Relaxed surfaces of SrMnN2 (P21/c)

Miller indices refer to the conventional cell with roughly a = 6.0 Å, b = 7.5 Å, c = 5.7 Å, beta = 114.2°. A slab's termination, or an adsorbate's site, needn't be the most stable one. Unless it was free, the lattice is the bulk crystal's, which may come from another functional.

A (100) slab (8 Mn, 16 N and 8 Sr atoms), relaxed in r2SCAN:
32
Lattice="5.5208 0 0 0 7.4874 0 0 0 24.7815" pbc="T T F"
Sr 4.191 4.153 7.84
Sr 1.43 7.078 7.84
N 2.746 1.715 8.409
N 5.506 2.029 8.409
N 1.657 4.561 8.407
N 4.418 6.67 8.407
Mn 4.238 0.929 8.915
Mn 1.478 2.815 8.915
Mn 1.73 4.845 10.269
Mn 4.49 6.386 10.269
N 4.294 0.642 10.762
N 1.533 3.102 10.762
N 3.332 5.284 11.054
N 0.572 5.947 11.054
Sr 1.791 0.67 11.498
Sr 4.551 3.074 11.498
Sr 1.918 4.414 13.284
Sr 4.679 6.817 13.284
N 0.377 1.541 13.728
N 3.138 2.203 13.728
N 4.936 4.385 14.02
N 2.176 6.846 14.02
Mn 1.979 1.102 14.512
Mn 4.74 2.642 14.512
Mn 4.992 4.673 15.866
Mn 2.231 6.558 15.866
N 2.052 0.818 16.374
N 4.812 2.926 16.374
N 0.963 5.459 16.373
N 3.724 5.772 16.373
Sr 5.039 0.409 16.942
Sr 2.279 3.335 16.942

A (110) slab (12 Mn, 24 N and 12 Sr atoms), relaxed in r2SCAN:
48
Lattice="5.5208 0 0 -2.2861 9.3392 0 0 0 29.1909" pbc="T T F"
N 2.916 6.666 8.105
Mn -0.947 7.272 8.25
N 0.169 5.958 8.755
Sr -0.835 3.746 9.048
Mn 1.885 5.692 9.151
N -0.769 8.682 9.27
N 2.192 3.921 9.578
Sr 2.129 8.669 9.719
Sr 1.832 1.458 10.631
N 4.793 1.862 10.88
N 2.059 6.367 10.856
Mn 2.289 4.596 11.311
Sr -0.503 6.798 11.269
N 3.897 4.651 12.135
Mn -0.542 3.233 12.186
N 0.812 9.262 12.21
Mn 4.663 0.824 12.448
N 1.141 3.913 12.461
N -1.937 8.884 12.673
Sr 2.403 6.772 13.495
Mn -0.329 8.827 13.493
N 4.75 2.194 13.703
N -0.153 7.074 14.018
Sr 2.278 2.636 14.336
Sr -0.375 4.689 14.872
N 2.057 0.25 15.19
N 2.673 5.131 15.505
Sr 5.021 0.552 15.712
Mn -0.053 7.836 15.716
N 1.555 7.78 16.535
N 0.762 3.411 16.747
Mn 2.761 6.5 16.76
Mn 2.444 4.092 17.022
N -1.195 7.401 16.998
N 3.526 2.673 17.073
Sr 2.406 0.526 17.939
Mn -0.386 2.728 17.897
N 2.631 5.462 18.328
N -0.157 0.957 18.352
Sr 0.07 5.865 18.577
Sr 3.008 7.994 19.489
N -0.29 3.402 19.63
N 0.385 7.981 19.939
Mn 0.017 1.631 20.057
Sr 2.737 3.577 20.159
N 1.733 1.366 20.453
Mn 2.849 0.052 20.958
N 4.507 0.659 21.103
